Relaxed structures: P-6m2 MoC(11-20) on Fm-3m Cu(111)

3 cells of MoC(11-20) on 8 of Cu(111), with [1-100] along [10-1]; the film is strained by +3.4% and +0.2% in the plane and −1.1% along its normal. The learned potential PET-MAD placed the film on the substrate, for up to three pairs of terminations. DFT then relaxed up to 6 Å on each side of the interface, with the rest of the substrate held and the rest of the film rigid, and the same atoms of each slab alone.

The interface (24 C, 48 Cu and 24 Mo atoms), relaxed in r2SCAN+rVV10:
96
Lattice="5.0479 0 0 0 8.7432 0 0 0 35.84" pbc="T T F"
Cu 1.262 0.724 6.853
Cu 3.787 0.724 6.853
Cu 0.001 2.909 6.853
Cu 2.525 2.909 6.853
Cu 1.262 5.095 6.853
Cu 3.787 5.095 6.853
Cu 0.001 7.281 6.853
Cu 2.525 7.281 6.853
Cu 0 1.452 8.88
Cu 2.524 1.452 8.88
Cu 1.262 3.638 8.88
Cu 3.786 3.638 8.88
Cu 0 5.824 8.88
Cu 2.524 5.824 8.88
Cu 1.262 8.009 8.88
Cu 3.786 8.009 8.88
Cu 0.005 0.002 10.913
Cu 2.529 0.002 10.913
Cu 1.267 2.188 10.913
Cu 3.791 2.188 10.913
Cu 0.005 4.374 10.913
Cu 2.529 4.374 10.913
Cu 1.267 6.559 10.913
Cu 3.791 6.559 10.913
Cu 1.287 5.076 12.931
Cu 3.8 5.094 12.943
Cu 0.004 7.296 12.946
Cu 2.516 7.299 12.938
Cu 1.268 0.735 12.999
Cu 3.794 0.772 12.963
Cu 0.015 2.923 13.003
Cu 2.529 2.913 12.999
Cu 0.088 5.761 14.912
Cu 3.77 8.069 14.914
Cu 3.78 3.664 15.042
Cu 2.53 5.835 14.952
Cu 1.233 7.957 15.049
Cu 2.5 1.433 15.096
Cu 0.032 1.459 15.068
Cu 1.284 3.605 15.118
Cu 3.972 6.598 16.73
Cu 3.821 2.224 17.017
Cu 5.04 0.015 17.084
Cu 5.045 4.441 17.107
Cu 2.477 4.588 17.075
Cu 2.488 8.598 17.059
Cu 1.289 2.212 17.471
Cu 1.197 6.604 17.774
Mo 3.641 6.577 19.133
Mo 3.609 0.784 19.19
Mo 3.607 3.636 19.197
C 2.108 5.146 19.155
C 2.113 8.017 19.158
C 2.096 2.208 19.273
Mo 1.129 0.75 20.499
Mo 1.129 3.668 20.498
C 4.512 5.13 20.517
Mo 1.134 6.581 20.488
C 4.511 8.032 20.515
C 4.519 2.209 20.558
C 1.968 5.125 21.948
C 1.968 8.037 21.948
Mo 3.652 0.749 21.976
C 1.964 2.209 21.961
Mo 3.651 3.669 21.977
Mo 3.657 6.581 21.96
Mo 1.127 0.751 23.386
C 4.499 2.209 23.402
Mo 1.127 3.668 23.386
C 4.498 5.128 23.397
Mo 1.127 6.581 23.384
C 4.498 8.034 23.396
Mo 3.652 0.753 24.841
C 1.973 2.208 24.832
Mo 3.652 3.668 24.841
C 1.973 5.122 24.832
Mo 3.652 6.582 24.841
C 1.973 8.037 24.832
Mo 1.132 0.752 26.256
C 4.49 2.206 26.258
Mo 1.132 3.666 26.256
C 4.49 5.12 26.258
Mo 1.132 6.581 26.256
C 4.49 8.035 26.258
Mo 3.665 0.752 27.718
C 2.011 2.203 27.722
Mo 3.665 3.666 27.718
C 2.011 5.117 27.722
Mo 3.665 6.58 27.718
C 2.011 8.032 27.722
C 4.673 2.201 28.934
C 4.673 5.116 28.934
C 4.673 8.03 28.934
Mo 1.037 0.753 29.033
Mo 1.037 3.667 29.033
Mo 1.037 6.582 29.033

The strained slab of P-6m2 MoC(11-20) alone (24 C and 24 Mo atoms), relaxed in r2SCAN+rVV10:
48
Lattice="5.0479 0 0 0 8.7432 0 0 0 23.04" pbc="T T F"
Mo 3.58 0.753 6.603
Mo 3.58 3.667 6.603
Mo 3.58 6.581 6.603
C 2.163 2.21 6.686
C 2.163 5.124 6.686
C 2.163 8.038 6.686
Mo 1.153 0.753 7.932
C 4.543 2.21 7.926
Mo 1.153 3.667 7.932
C 4.543 5.124 7.926
Mo 1.153 6.581 7.932
C 4.543 8.038 7.926
Mo 3.678 0.753 9.373
C 1.995 2.21 9.375
Mo 3.678 3.667 9.373
C 1.995 5.124 9.375
Mo 3.678 6.581 9.373
C 1.995 8.038 9.375
Mo 1.147 0.753 10.8
C 4.52 2.21 10.81
Mo 1.147 3.667 10.8
C 4.52 5.124 10.81
Mo 1.147 6.581 10.8
C 4.52 8.039 10.81
C 1.992 2.208 12.245
C 1.992 5.122 12.245
C 1.992 8.037 12.245
Mo 3.672 0.753 12.254
Mo 3.672 3.668 12.254
Mo 3.672 6.582 12.254
Mo 1.152 0.752 13.669
C 4.51 2.206 13.671
Mo 1.152 3.666 13.669
C 4.51 5.12 13.671
Mo 1.152 6.581 13.669
C 4.51 8.035 13.671
Mo 3.685 0.752 15.131
C 2.031 2.203 15.136
Mo 3.685 3.666 15.131
C 2.031 5.117 15.136
Mo 3.685 6.58 15.131
C 2.031 8.032 15.136
C 4.692 2.201 16.347
C 4.692 5.116 16.347
C 4.692 8.03 16.347
Mo 1.057 0.753 16.446
Mo 1.057 3.667 16.446
Mo 1.057 6.582 16.446
